Relaxed structures: I4/m Zr5Te4(110) on I4/mcm Cr5B3(001)

4 cells of Zr5Te4(110) on 4 of Cr5B3(001), with [001] along [110]; the film is strained by +0.0% and −1.2% in the plane and +0.7% along its normal. The learned potential PET-MAD placed the film on the substrate, for up to three pairs of terminations. DFT then relaxed up to 6 Å on each side of the interface, with the rest of the substrate held and the rest of the film rigid, and the same atoms of each slab alone.

The interface (72 B, 120 Cr, 32 Te and 40 Zr atoms), relaxed in r2SCAN+rVV10:
264
Lattice="5.4044 5.4044 0 -10.8087 10.8087 0 0 0 43.2" pbc="T T F"
B 0.003 0.001 7.532
B -2.701 2.704 7.532
B 2.703 2.704 7.532
B -5.402 5.406 7.532
B 0.003 5.405 7.532
B -8.105 8.109 7.532
B -2.701 8.109 7.532
B -5.402 10.81 7.532
Cr -0.975 1.729 8.134
Cr 0.973 3.678 8.135
Cr -1.73 4.433 8.134
Cr 3.675 4.433 8.134
Cr -3.674 6.379 8.133
Cr 1.73 6.379 8.133
Cr -6.38 7.133 8.134
Cr -0.975 7.133 8.134
Cr -4.431 9.082 8.135
Cr 0.973 9.082 8.135
Cr -7.134 9.838 8.134
Cr -1.73 9.838 8.134
Cr -9.079 11.783 8.133
Cr -3.674 11.783 8.133
Cr -6.38 12.538 8.134
Cr -4.431 14.486 8.135
B 0.624 2.077 9.546
B -0.626 3.327 9.546
B -3.327 4.78 9.548
B 2.077 4.78 9.548
B -2.078 6.029 9.548
B 3.327 6.029 9.548
B -4.78 7.482 9.546
B 0.624 7.482 9.546
B -6.03 8.731 9.546
B -0.626 8.731 9.546
B -8.732 10.184 9.548
B -3.327 10.184 9.548
B -7.482 11.434 9.548
B -2.078 11.434 9.548
B -4.78 12.886 9.546
B -6.03 14.136 9.546
Cr 0 0.001 9.691
Cr -2.703 2.703 9.69
Cr 2.701 2.703 9.69
Cr -5.404 5.405 9.691
Cr 0 5.405 9.691
Cr -8.108 8.107 9.69
Cr -2.703 8.107 9.69
Cr -5.404 10.81 9.691
Cr -0.925 1.778 11.042
Cr 0.925 3.628 11.042
Cr -1.776 4.48 11.042
Cr 3.628 4.48 11.042
Cr -3.628 6.331 11.042
Cr 1.777 6.331 11.042
Cr -6.33 7.182 11.042
Cr -0.925 7.182 11.042
Cr -4.48 9.032 11.042
Cr 0.924 9.032 11.042
Cr -7.181 9.884 11.042
Cr -1.776 9.884 11.042
Cr -9.032 11.736 11.042
Cr -3.628 11.736 11.042
Cr -6.33 12.587 11.042
Cr -4.48 14.437 11.042
B 0 0 12.063
B -2.702 2.702 12.063
B 2.702 2.702 12.063
B -5.404 5.404 12.063
B 0 5.404 12.063
B -8.107 8.107 12.063
B -2.702 8.107 12.063
B -5.404 10.809 12.063
Cr 0.926 1.776 13.083
Cr -0.926 3.629 13.083
Cr -3.629 4.478 13.083
Cr 1.776 4.478 13.083
Cr -1.776 6.331 13.083
Cr 3.629 6.331 13.083
Cr -4.478 7.18 13.083
Cr 0.926 7.18 13.083
Cr -6.331 9.033 13.083
Cr -0.926 9.033 13.083
Cr -9.033 9.882 13.083
Cr -3.629 9.882 13.083
Cr -7.18 11.735 13.083
Cr -1.776 11.735 13.083
Cr -4.478 12.585 13.083
Cr -6.331 14.437 13.083
Cr 0 0 14.522
B -0.638 2.064 14.522
Cr -2.702 2.702 14.522
Cr 2.702 2.702 14.522
B 0.638 3.34 14.522
B -2.064 4.766 14.522
B 3.34 4.766 14.522
Cr -5.404 5.404 14.522
Cr 0 5.404 14.522
B -3.34 6.042 14.522
B 2.064 6.042 14.522
B -6.042 7.469 14.522
B -0.638 7.469 14.522
Cr -8.107 8.107 14.522
Cr -2.702 8.107 14.522
B -4.766 8.744 14.522
B 0.638 8.744 14.522
B -7.469 10.171 14.522
B -2.064 10.171 14.522
Cr -5.404 10.809 14.522
B -8.744 11.447 14.522
B -3.34 11.447 14.522
B -6.042 12.873 14.522
B -4.766 14.149 14.522
Cr 0.926 1.776 15.961
Cr -0.926 3.629 15.961
Cr -3.629 4.478 15.961
Cr 1.776 4.478 15.961
Cr -1.776 6.331 15.961
Cr 3.629 6.331 15.961
Cr -4.478 7.18 15.961
Cr 0.926 7.18 15.961
Cr -6.331 9.033 15.961
Cr -0.926 9.033 15.961
Cr -9.033 9.882 15.961
Cr -3.629 9.882 15.961
Cr -7.18 11.735 15.961
Cr -1.776 11.735 15.961
Cr -4.478 12.584 15.961
Cr -6.331 14.437 15.961
B 0.005 0.004 16.99
B 2.707 2.711 16.985
B 0.001 5.399 16.983
B -8.102 8.105 16.984
B -2.707 8.101 16.989
B 2.7 8.102 16.985
B -5.4 10.811 16.985
B -0.009 10.804 16.986
Cr -0.902 1.794 17.992
Cr 0.935 3.637 18.016
Cr -1.771 4.47 17.98
Cr 3.636 4.488 18.002
Cr -3.649 6.319 17.995
Cr 1.767 6.322 17.992
Cr -6.34 7.171 18.015
Cr -0.932 7.165 17.994
Cr -4.497 9.007 17.991
Cr 0.9 9.01 17.989
Cr -7.172 9.877 17.98
Cr -1.787 9.874 17.999
Cr -3.621 11.743 17.992
Cr -9.022 11.755 17.996
Cr -6.31 12.61 17.992
Cr -4.465 14.441 17.995
B -3.345 4.741 19.405
B -2.092 6 19.447
B 3.33 6.052 19.42
Cr 2.704 8.098 19.443
B -8.702 10.197 19.444
B -3.352 10.179 19.417
Cr -5.397 10.805 19.446
B -7.445 11.451 19.409
Cr 0.03 0.037 19.488
B 0.647 2.088 19.497
B -0.611 3.321 19.488
B 2.069 4.779 19.494
Cr -0.001 5.397 19.514
B -4.792 7.458 19.497
B 0.623 7.467 19.485
Cr -8.099 8.105 19.51
Cr -2.741 8.074 19.485
B -6.023 8.715 19.49
B -0.657 8.718 19.467
Cr -0.034 10.771 19.517
B -2.078 11.44 19.491
B -4.766 12.885 19.487
Cr -8.07 13.544 19.523
B -6.018 14.166 19.472
Cr -0.98 1.722 20.828
Cr -1.786 4.409 20.762
Cr 3.687 4.566 20.832
Cr -3.698 6.244 20.82
Cr 1.791 6.353 20.813
Cr -1.009 7.155 20.775
Cr -4.422 9.085 20.83
Cr 0.937 9.071 20.811
Cr -1.864 9.819 20.824
Cr -7.113 9.889 20.761
Cr -3.649 11.716 20.814
Cr -8.951 11.798 20.822
Cr -6.368 12.572 20.821
Cr -4.45 14.519 20.773
Cr 0.959 3.618 20.903
Cr -6.323 7.143 20.902
Zr 0.525 0.545 22.933
Zr 3.192 3.288 22.947
Zr -3.281 7.559 22.939
Te -3.147 4.596 22.99
Zr -0.613 10.288 22.951
Te -7.324 11.224 22.993
Te -0.406 7.245 23.199
Te -4.58 13.881 23.186
Te 3.122 6.238 23.433
Te -3.57 10.366 23.434
Te 0.416 3.502 23.647
Te -6.235 7.66 23.651
Zr -1.333 5.337 25.167
Zr 1.434 8.098 25.159
Zr -8.079 9.406 25.166
Zr -5.429 12.05 25.16
Zr -4.447 5.793 25.5
Zr -1.742 8.55 25.509
Zr -8.527 12.521 25.5
Zr -5.878 15.22 25.505
Zr -0.86 2.098 25.87
Zr 1.888 4.84 25.859
Zr -4.831 8.94 25.872
Zr -2.17 11.592 25.859
Te 0.051 6.702 27.306
Te -4.034 13.427 27.308
Te -2.654 3.984 27.365
Te -6.721 10.726 27.363
Te 1.028 2.996 28.038
Te 3.73 5.698 28.038
Zr -2.814 6.835 27.972
Te -5.727 7.049 28.038
Zr -0.111 9.537 27.972
Te -3.025 9.751 28.038
Zr -9.569 10.888 27.972
Zr -6.867 13.59 27.972
Te -1.918 5.904 30.612
Te 0.784 8.606 30.612
Te -8.674 9.957 30.612
Te -5.971 12.659 30.612
Zr 1.927 2.07 30.674
Zr 4.629 4.772 30.674
Zr -4.829 6.124 30.674
Zr -2.126 8.826 30.674
Te -0.897 2.201 31.405
Te 1.805 4.904 31.405
Te -4.95 8.957 31.405
Te -2.248 11.659 31.405
Zr -2.762 4.053 32.714
Zr -0.06 6.755 32.714
Zr -6.815 10.808 32.714
Zr -4.113 13.511 32.714
Zr -3.147 7.147 33.12
Zr -0.444 9.849 33.12
Zr -9.902 11.2 33.12
Zr -7.2 13.902 33.12
Zr 0.523 3.479 33.639
Zr 3.225 6.181 33.639
Zr -6.233 7.533 33.639
Zr -3.53 10.235 33.639
Te -1.33 5.326 34.95
Te 1.372 8.028 34.95
Te -8.085 9.379 34.95
Te -5.383 12.081 34.95
Zr -4.183 5.479 35.382
Zr -1.481 8.181 35.382
Zr -8.236 12.235 35.382
Zr -5.534 14.937 35.382
Te -0.292 1.59 35.73
Te 2.41 4.292 35.73
Te -4.345 8.345 35.73
Te -1.643 11.047 35.73

The strained slab of I4/m Zr5Te4(110) alone (32 Te and 40 Zr atoms), relaxed in r2SCAN+rVV10:
72
Lattice="5.4044 5.4044 0 -10.8087 10.8087 0 0 0 25.92" pbc="T T F"
Te -3.276 4.571 6.57
Te -0.574 7.272 6.57
Te -7.33 11.326 6.57
Te -4.627 14.028 6.57
Zr 0.595 0.699 6.908
Zr 3.297 3.401 6.908
Zr -3.458 7.455 6.908
Zr -0.756 10.157 6.908
Te 0.458 3.539 7.336
Te 3.161 6.241 7.336
Te -6.297 7.592 7.336
Te -3.595 10.294 7.336
Zr -1.362 5.358 8.674
Zr 1.34 8.06 8.674
Zr -8.117 9.411 8.674
Zr -5.415 12.114 8.674
Zr -4.493 5.789 9.158
Zr -1.791 8.491 9.158
Zr -8.546 12.544 9.158
Zr -5.844 15.246 9.158
Zr -0.85 2.145 9.562
Zr 1.853 4.847 9.562
Zr -4.903 8.9 9.562
Zr -2.2 11.602 9.562
Te -2.689 3.982 10.883
Te 0.013 6.684 10.883
Te -6.742 10.737 10.883
Te -4.04 13.439 10.883
Zr -2.82 6.817 11.616
Zr -0.118 9.519 11.616
Zr -9.575 10.87 11.616
Zr -6.873 13.572 11.616
Te 1.022 2.978 11.681
Te 3.724 5.68 11.681
Te -5.734 7.031 11.681
Te -3.031 9.733 11.681
Zr 1.921 2.052 14.317
Zr 4.623 4.754 14.317
Te -1.924 5.886 14.255
Zr -4.835 6.105 14.317
Te 0.778 8.588 14.255
Zr -2.133 8.807 14.317
Te -8.68 9.939 14.255
Te -5.978 12.641 14.255
Te -0.903 2.183 15.048
Te 1.799 4.885 15.048
Te -4.956 8.938 15.048
Te -2.254 11.641 15.048
Zr -2.768 4.035 16.357
Zr -0.066 6.737 16.357
Zr -6.822 10.79 16.357
Zr -4.119 13.492 16.357
Zr -3.153 7.128 16.763
Zr -0.451 9.831 16.763
Zr -9.908 11.182 16.763
Zr -7.206 13.884 16.763
Zr 0.517 3.461 17.282
Zr 3.219 6.163 17.282
Zr -6.239 7.514 17.282
Zr -3.537 10.216 17.282
Te -1.336 5.307 18.593
Te 1.366 8.009 18.593
Te -8.091 9.361 18.593
Te -5.389 12.063 18.593
Zr -4.189 5.461 19.025
Zr -1.487 8.163 19.025
Zr -8.242 12.216 19.025
Zr -5.54 14.919 19.025
Te -0.298 1.571 19.373
Te 2.404 4.274 19.373
Te -4.351 8.327 19.373
Te -1.649 11.029 19.373

The interface (72 B, 120 Cr, 32 Te and 40 Zr atoms), relaxed in r2SCAN+rVV10:
264
Lattice="5.4044 5.4044 0 -10.8087 10.8087 0 0 0 43.2" pbc="T T F"
B -2.702 2.704 7.378
B 2.702 2.704 7.378
B -8.107 8.108 7.378
B -2.702 8.108 7.378
Cr -0.98 1.786 8.092
Cr 0.975 3.618 8.091
Cr -1.786 4.428 8.09
Cr 3.619 4.428 8.09
Cr -3.619 6.38 8.091
Cr 1.785 6.38 8.091
Cr -6.384 7.19 8.092
Cr -0.98 7.19 8.092
Cr -4.43 9.023 8.091
Cr 0.975 9.023 8.091
Cr -7.19 9.833 8.09
Cr -1.786 9.833 8.09
Cr -9.023 11.784 8.091
Cr -3.619 11.784 8.091
Cr -6.384 12.595 8.092
Cr -4.43 14.427 8.091
Cr 0.001 0.001 9.407
Cr -5.404 5.405 9.407
Cr 0.001 5.405 9.407
Cr -5.403 10.809 9.407
B 0.626 2.072 9.458
Cr -2.702 2.703 9.539
Cr 2.702 2.703 9.539
B -0.626 3.333 9.457
B -3.332 4.778 9.458
B 2.072 4.778 9.458
B -2.072 6.028 9.459
B 3.332 6.028 9.459
B -4.779 7.477 9.458
B 0.626 7.477 9.458
Cr -8.106 8.107 9.539
Cr -2.702 8.107 9.539
B -6.03 8.737 9.457
B -0.626 8.737 9.457
B -8.737 10.182 9.458
B -3.332 10.182 9.458
B -7.476 11.432 9.459
B -2.072 11.432 9.459
B -4.779 12.881 9.458
B -6.03 14.141 9.457
Cr -0.921 1.77 10.928
Cr 0.921 3.635 10.928
Cr -1.768 4.483 10.929
Cr 3.636 4.483 10.929
Cr -3.635 6.326 10.928
Cr 1.77 6.326 10.928
Cr -6.326 7.175 10.928
Cr -0.921 7.175 10.928
Cr -4.484 9.04 10.928
Cr 0.921 9.04 10.928
Cr -7.173 9.887 10.929
Cr -1.768 9.888 10.929
Cr -9.039 11.73 10.928
Cr -3.635 11.73 10.928
Cr -6.326 12.579 10.928
Cr -4.484 14.444 10.928
B -2.701 2.702 11.939
B 2.703 2.702 11.939
B -8.105 8.106 11.939
B -2.701 8.106 11.939
B 0.001 0.001 11.954
B -5.404 5.405 11.954
B 0.001 5.405 11.954
B -5.404 10.809 11.954
Cr 0.926 1.776 12.959
Cr -0.926 3.629 12.959
Cr -3.629 4.478 12.959
Cr 1.776 4.478 12.959
Cr -1.776 6.331 12.959
Cr 3.629 6.331 12.959
Cr -4.478 7.18 12.959
Cr 0.926 7.18 12.959
Cr -6.331 9.033 12.959
Cr -0.926 9.033 12.959
Cr -9.033 9.882 12.959
Cr -3.629 9.882 12.959
Cr -7.18 11.735 12.959
Cr -1.776 11.735 12.959
Cr -4.478 12.585 12.959
Cr -6.331 14.437 12.959
Cr 0 0 14.398
B -0.638 2.064 14.398
Cr -2.702 2.702 14.398
Cr 2.702 2.702 14.398
B 0.638 3.34 14.398
B -2.064 4.766 14.398
B 3.34 4.766 14.398
Cr -5.404 5.404 14.398
Cr 0 5.404 14.398
B -3.34 6.042 14.398
B 2.064 6.042 14.398
B -6.042 7.469 14.398
B -0.638 7.469 14.398
Cr -8.107 8.107 14.398
Cr -2.702 8.107 14.398
B -4.766 8.744 14.398
B 0.638 8.744 14.398
B -7.469 10.171 14.398
B -2.064 10.171 14.398
Cr -5.404 10.809 14.398
B -8.744 11.447 14.398
B -3.34 11.447 14.398
B -6.042 12.873 14.398
B -4.766 14.149 14.398
Cr 0.926 1.776 15.837
Cr -0.926 3.629 15.837
Cr -3.629 4.478 15.837
Cr 1.776 4.478 15.837
Cr -1.776 6.331 15.837
Cr 3.629 6.331 15.837
Cr -4.478 7.18 15.837
Cr 0.926 7.18 15.837
Cr -6.331 9.033 15.837
Cr -0.926 9.033 15.837
Cr -9.033 9.882 15.837
Cr -3.629 9.882 15.837
Cr -7.18 11.735 15.837
Cr -1.776 11.735 15.837
Cr -4.478 12.584 15.837
Cr -6.331 14.437 15.837
B -5.398 5.409 16.846
B 0 5.407 16.848
B 5.401 5.399 16.843
B -5.407 10.809 16.844
B -2.703 2.705 16.86
B 2.701 2.707 16.867
B -8.108 8.107 16.863
B -2.697 8.1 16.87
Cr -0.908 1.78 17.869
Cr 0.916 3.641 17.891
Cr -1.77 4.5 17.895
Cr 3.632 4.495 17.882
Cr -3.63 6.321 17.89
Cr 1.771 6.32 17.895
Cr -6.308 7.188 17.873
Cr -0.915 7.171 17.91
Cr -4.491 9.02 17.872
Cr 0.906 9.024 17.878
Cr -7.191 9.895 17.855
Cr -1.768 9.899 17.86
Cr -9.039 11.715 17.855
Cr -3.624 11.724 17.854
Cr -6.318 12.597 17.885
Cr -4.502 14.428 17.882
Cr -2.704 8.112 19.246
Cr 2.699 8.106 19.181
Cr -8.101 13.499 19.219
B 0.633 2.067 19.335
Cr -5.4 5.404 19.316
Cr 5.403 5.404 19.308
B -6.024 8.72 19.345
B -8.75 10.182 19.333
B -3.322 10.176 19.324
Cr -5.402 10.806 19.257
B -7.475 11.446 19.33
B -2.064 11.442 19.321
Cr -2.71 13.513 19.28
B -0.623 3.34 19.365
B -3.336 4.787 19.37
B 2.073 4.772 19.368
Cr 0.005 5.404 19.417
B -2.058 6.049 19.396
B 3.337 6.026 19.367
B -4.776 7.479 19.401
B 0.626 7.466 19.398
B -0.636 8.741 19.361
B -4.798 12.898 19.368
B -6.029 14.127 19.412
Cr -7.15 9.851 20.643
Cr -3.672 11.781 20.643
Cr -0.94 1.779 20.708
Cr 3.614 4.402 20.721
Cr -3.601 6.39 20.739
Cr -6.394 7.133 20.735
Cr 0.944 9.043 20.714
Cr -4.454 9.12 20.745
Cr -1.772 9.87 20.702
Cr -9.031 11.774 20.689
Cr 0.971 3.609 20.763
Cr -1.762 4.465 20.767
Cr 1.792 6.323 20.81
Cr -0.949 7.227 20.847
Cr -6.363 12.464 20.829
Cr -4.416 14.5 20.761
B -2.706 2.716 21.194
B -8.121 8.123 21.43
B -2.715 8.123 21.38
B -8.058 13.474 21.351
Zr -0.096 5.378 22.85
Te 0.258 2.446 23.098
Te 2.882 5.183 23.133
Zr -6.877 9.347 23.104
Zr -3.875 12.268 23.14
Te -6.312 6.436 23.254
Te -3.918 9.283 23.297
Zr -2.662 2.717 23.351
Te -0.159 8.215 23.694
Te -6.79 12.27 23.823
Te -2.825 5.533 23.93
Te -4.287 15.076 23.869
Zr -0.629 0.663 25.317
Zr 2.11 3.289 25.273
Zr -4.605 7.367 25.348
Zr -1.952 10.041 25.263
Zr -0.961 3.765 25.69
Zr 1.612 6.376 25.652
Zr -7.758 7.803 25.654
Zr -5.089 10.5 25.741
Zr -1.404 6.853 26.091
Zr 1.273 9.485 26.108
Zr -8.175 10.917 26.079
Zr -5.499 13.608 26.092
Te 0.796 1.932 27.486
Te 3.468 4.633 27.477
Te -3.248 8.699 27.523
Te -0.574 11.371 27.472
Zr -2.056 2.07 28.168
Zr 0.646 4.772 28.168
Te -2.268 4.986 28.233
Te 0.434 7.688 28.233
Zr -6.109 8.825 28.168
Te -9.023 9.039 28.233
Zr -3.407 11.527 28.168
Te -6.321 11.742 28.233
Te 1.542 3.841 30.808
Te 4.244 6.543 30.808
Te -5.214 7.894 30.808
Te -2.512 10.596 30.808
Zr -1.369 4.06 30.869
Zr 1.333 6.763 30.869
Zr -5.422 10.816 30.869
Zr -2.72 13.518 30.869
Te -1.49 6.894 31.6
Te 1.212 9.596 31.6
Te -8.246 10.947 31.6
Te -5.544 13.649 31.6
Zr 0.698 1.99 32.91
Zr 3.4 4.692 32.91
Zr -3.356 8.745 32.91
Zr -0.654 11.447 32.91
Zr 0.313 5.084 33.316
Zr 3.015 7.786 33.316
Zr -6.442 9.137 33.316
Zr -3.74 11.839 33.316
Zr -2.773 5.47 33.834
Zr -0.071 8.172 33.834
Zr -6.826 12.225 33.834
Zr -4.124 14.927 33.834
Te 2.13 3.263 35.145
Te 4.832 5.965 35.145
Te -4.626 7.316 35.145
Te -1.923 10.018 35.145
Zr -0.723 3.416 35.577
Zr 1.979 6.118 35.577
Zr -4.777 10.172 35.577
Zr -2.074 12.874 35.577
Te -0.886 6.282 35.925
Te 1.817 8.984 35.925
Te -7.641 10.335 35.925
Te -4.939 13.038 35.925

The interface (72 B, 120 Cr, 32 Te and 40 Zr atoms), relaxed in r2SCAN+rVV10:
264
Lattice="5.4044 5.4044 0 -10.8087 10.8087 0 0 0 43.2" pbc="T T F"
Cr 0.933 1.769 7.577
Cr -0.932 3.633 7.576
Cr -3.636 4.48 7.575
Cr 1.768 4.48 7.575
Cr -1.774 6.336 7.577
Cr 3.63 6.336 7.577
Cr -4.472 7.173 7.577
Cr 0.932 7.173 7.577
Cr -6.336 9.037 7.576
Cr -0.932 9.037 7.576
Cr -9.041 9.884 7.575
Cr -3.636 9.884 7.575
Cr -7.179 11.74 7.577
Cr -1.774 11.74 7.577
Cr -4.472 12.578 7.577
Cr -6.336 14.441 7.576
Cr 0.002 0.001 8.851
B -0.628 2.074 8.93
Cr -2.7 2.704 8.851
Cr 2.704 2.704 8.851
B 0.629 3.33 8.929
B -2.073 4.777 8.93
B 3.332 4.777 8.93
Cr -5.403 5.405 8.851
Cr 0.002 5.405 8.851
B -3.329 6.034 8.934
B 2.075 6.034 8.934
B -6.032 7.479 8.93
B -0.628 7.479 8.93
Cr -8.105 8.109 8.851
Cr -2.7 8.109 8.851
B -4.775 8.734 8.929
B 0.629 8.734 8.929
B -7.477 10.182 8.93
B -2.073 10.182 8.93
Cr -5.403 10.809 8.851
B -8.734 11.439 8.934
B -3.329 11.439 8.934
B -6.032 12.883 8.93
B -4.775 14.139 8.929
Cr 0.93 1.774 10.396
Cr -0.929 3.632 10.396
Cr -3.63 4.475 10.395
Cr 1.774 4.475 10.395
Cr -1.772 6.335 10.396
Cr 3.632 6.335 10.396
Cr -4.475 7.178 10.396
Cr 0.93 7.178 10.396
Cr -6.333 9.036 10.396
Cr -0.929 9.036 10.396
Cr -9.035 9.88 10.395
Cr -3.631 9.88 10.395
Cr -7.176 11.739 10.396
Cr -1.772 11.739 10.396
Cr -4.475 12.582 10.396
Cr -6.333 14.441 10.396
B 0.002 0 11.409
B -2.701 2.703 11.41
B 2.703 2.703 11.41
B -5.403 5.404 11.409
B 0.002 5.404 11.409
B -8.105 8.107 11.41
B -2.701 8.107 11.41
B -5.403 10.808 11.409
Cr -0.926 1.776 12.421
Cr 0.926 3.629 12.421
Cr -1.776 4.478 12.421
Cr 3.629 4.478 12.421
Cr -3.629 6.331 12.421
Cr 1.776 6.331 12.421
Cr -6.331 7.18 12.421
Cr -0.926 7.18 12.421
Cr -4.478 9.033 12.421
Cr 0.926 9.033 12.421
Cr -7.18 9.882 12.421
Cr -1.776 9.882 12.421
Cr -9.033 11.735 12.421
Cr -3.629 11.735 12.421
Cr -6.331 12.585 12.421
Cr -4.478 14.437 12.421
Cr 0 0 13.86
B 0.638 2.064 13.86
Cr -2.702 2.702 13.86
Cr 2.702 2.702 13.86
B -0.638 3.34 13.86
B -3.34 4.766 13.86
B 2.064 4.767 13.86
Cr -5.404 5.404 13.86
Cr 0 5.404 13.86
B -2.064 6.042 13.86
B 3.34 6.042 13.86
B -4.766 7.469 13.86
B 0.638 7.469 13.86
Cr -8.107 8.107 13.86
Cr -2.702 8.107 13.86
B -6.042 8.744 13.86
B -0.638 8.744 13.86
B -8.744 10.171 13.86
B -3.34 10.171 13.86
Cr -5.404 10.809 13.86
B -7.469 11.447 13.86
B -2.064 11.447 13.86
B -4.766 12.873 13.86
B -6.042 14.149 13.86
Cr -0.926 1.776 15.299
Cr 0.926 3.629 15.299
Cr -1.776 4.478 15.299
Cr 3.629 4.478 15.299
Cr -3.629 6.331 15.299
Cr 1.776 6.331 15.299
Cr -6.331 7.18 15.299
Cr -0.926 7.18 15.299
Cr -4.478 9.033 15.299
Cr 0.926 9.033 15.299
Cr -7.18 9.882 15.299
Cr -1.776 9.882 15.299
Cr -9.033 11.735 15.299
Cr -3.629 11.735 15.299
Cr -6.331 12.584 15.299
Cr -4.478 14.437 15.299
B -2.704 2.707 16.315
B -5.404 5.405 16.314
B -0.004 5.406 16.315
B -2.703 8.106 16.314
B -5.401 10.814 16.317
B -8.103 13.512 16.304
B -2.708 13.508 16.317
B -5.405 16.21 16.304
Cr 0.912 1.79 17.323
Cr -0.925 3.627 17.337
Cr 1.794 4.49 17.332
Cr 3.617 6.312 17.332
Cr -4.491 7.193 17.323
Cr 0.918 7.188 17.329
Cr -6.326 9.029 17.318
Cr -0.919 9.025 17.322
Cr -9.027 9.895 17.345
Cr -3.616 9.892 17.345
Cr -7.193 11.729 17.345
Cr -1.786 11.723 17.345
Cr -3.625 4.497 17.358
Cr -1.794 6.327 17.358
Cr -4.486 12.592 17.356
Cr -6.319 14.425 17.35
Cr -2.705 2.704 18.696
Cr -0.002 5.407 18.696
Cr -8.114 8.114 18.692
Cr -5.412 10.816 18.692
Cr -8.101 13.511 18.689
Cr -5.405 16.208 18.689
B -0.629 2.073 18.801
B 0.629 3.331 18.801
B 3.336 4.771 18.839
Cr -5.406 5.409 18.759
B -3.314 6.016 18.842
B 2.076 6.03 18.82
B -6.046 7.481 18.798
B -0.633 7.473 18.818
Cr -2.706 8.108 18.759
B -4.779 8.748 18.798
B 0.633 8.739 18.818
B -7.478 10.181 18.813
B -2.1 10.206 18.816
B -8.74 11.442 18.82
B -6.034 12.88 18.846
B -4.774 14.141 18.846
B -2.077 4.779 18.874
B -3.339 11.445 18.868
Cr -4.443 7.146 20.139
Cr -0.989 9.095 20.131
Cr 0.948 1.754 20.187
Cr -0.941 3.643 20.198
Cr 1.703 4.446 20.194
Cr 3.66 6.404 20.194
Cr 0.955 7.151 20.195
Cr -6.356 9.059 20.184
Cr -3.704 9.832 20.248
Cr -9.034 9.867 20.249
Cr -7.165 11.737 20.249
Cr -1.725 11.81 20.248
Cr -3.689 4.418 20.295
Cr -1.715 6.391 20.295
Cr -4.463 12.57 20.291
Cr -6.336 14.443 20.281
B -0.018 0.029 20.764
B 2.674 2.72 20.764
B -8.101 8.102 20.843
B -5.4 10.803 20.843
B -2.676 2.68 20.867
B 0.022 5.378 20.867
B -2.721 8.136 20.979
B -0.029 10.828 20.979
Zr -4.035 6.737 22.673
Zr -1.313 9.421 22.698
Te -7.861 10.563 22.785
Te -5.136 13.243 22.881
Te -3.707 3.8 22.99
Te -1.098 6.41 22.99
Zr -10.778 10.793 22.964
Zr -8.091 13.48 22.964
Te -0.083 2.786 23.741
Te 2.606 5.502 23.685
Te -4.133 9.566 23.689
Te -1.459 12.24 23.69
Zr 0.743 7.364 25.019
Zr -8.671 8.712 25.018
Zr -6.01 11.373 25.018
Zr -1.933 4.635 25.096
Zr -5.039 5.056 25.464
Zr -2.353 7.742 25.464
Zr -9.076 11.779 25.473
Zr -6.396 14.503 25.482
Zr 1.332 4.09 25.932
Zr 4.018 6.775 25.932
Zr -5.431 8.134 25.888
Zr -2.726 10.834 25.889
Te -7.282 9.983 27.236
Te -4.585 12.691 27.212
Te -0.522 5.951 27.264
Te 2.155 8.627 27.264
Te 0.479 2.226 28.027
Te 3.181 4.928 28.027
Zr -3.363 6.065 27.962
Te -6.277 6.279 28.027
Zr -0.661 8.767 27.962
Te -3.575 8.982 28.027
Zr -10.119 10.118 27.962
Zr -7.417 12.821 27.962
Te -2.468 5.134 30.602
Te 0.235 7.836 30.602
Te -6.521 11.889 30.602
Te -3.819 14.592 30.602
Zr -2.676 8.056 30.663
Zr 0.026 10.758 30.663
Zr -9.431 12.109 30.663
Zr -6.729 14.811 30.663
Te 1.256 4.134 31.394
Te 3.958 6.836 31.394
Te -5.5 8.187 31.394
Te -2.797 10.889 31.394
Zr -0.61 5.985 32.704
Zr 2.093 8.688 32.704
Zr -7.365 10.039 32.704
Zr -4.663 12.741 32.704
Zr -3.696 6.377 33.109
Zr -0.994 9.079 33.109
Zr -7.75 13.132 33.109
Zr -5.047 15.835 33.109
Zr -0.027 2.71 33.628
Zr 2.675 5.412 33.628
Zr -4.08 9.465 33.628
Zr -1.378 12.167 33.628
Te -1.879 4.556 34.939
Te 0.823 7.258 34.939
Te -5.933 11.311 34.939
Te -3.23 14.014 34.939
Zr -2.03 7.412 35.371
Zr 0.672 10.114 35.371
Zr -8.786 11.465 35.371
Zr -6.083 14.167 35.371
Te 1.861 3.522 35.719
Te 4.563 6.224 35.719
Te -4.895 7.575 35.719
Te -2.193 10.278 35.719
